Relaxed structures from a DFT study of the gas-phase reaction MoO2Br2 + SiH(OSiH3)3 → MoO2(Si(OSiH3)3)Br + HBr; second reactant: a molecular model of a hydride, surface modeled: silica

They can include metastable forms and fragments. Learned potentials proposed many of the starting structures.

A free molecule (1 Br, 9 H, 1 Mo, 5 O and 4 Si atoms, singlet), relaxed in ωB97X-D3(BJ):
20
pbc="F F F"
Mo 2.006 -0.167 0.019
Br 3.198 1.793 0.692
O 1.963 -0.572 -1.603
O 2.141 -1.541 0.958
Si -1.074 -2.273 -1.403
H -0.925 -1.607 -2.721
H -2.301 -3.102 -1.389
H 0.116 -3.11 -1.12
O -1.241 -1.132 -0.22
Si -0.493 0.21 0.282
O -0.846 0.505 1.832
Si -0.233 0.063 3.299
H 1.231 0.317 3.303
H -0.895 0.891 4.332
H -0.488 -1.376 3.547
O -0.911 1.497 -0.608
Si -0.422 2.235 -1.999
H 1.057 2.372 -1.979
H -0.83 1.426 -3.172
H -1.054 3.572 -2.05

The reactants' complex (2 Br, 10 H, 1 Mo, 5 O and 4 Si atoms, singlet), relaxed in ωB97X-D3(BJ):
22
pbc="F F F"
Mo 2.245 1.238 -1.469
Br 1.312 1.201 -3.704
Br 3.172 -0.67 -0.307
O 3.648 2.052 -1.791
O 1.414 2.253 -0.442
Si 0.071 -1.612 -1.893
H -1.108 -1.559 -2.783
H -0.098 -2.662 -0.863
H 1.302 -1.851 -2.669
O 0.247 -0.125 -1.127
Si -0.845 0.503 -0.04
H -1.319 1.802 -0.525
O -2.062 -0.574 -0.014
Si -2.687 -1.612 1.108
H -3.306 -0.841 2.214
H -3.712 -2.434 0.424
H -1.615 -2.485 1.647
O -0.189 0.569 1.431
Si 0.697 1.506 2.461
H 0.366 1.059 3.836
H 0.326 2.932 2.295
H 2.142 1.31 2.209
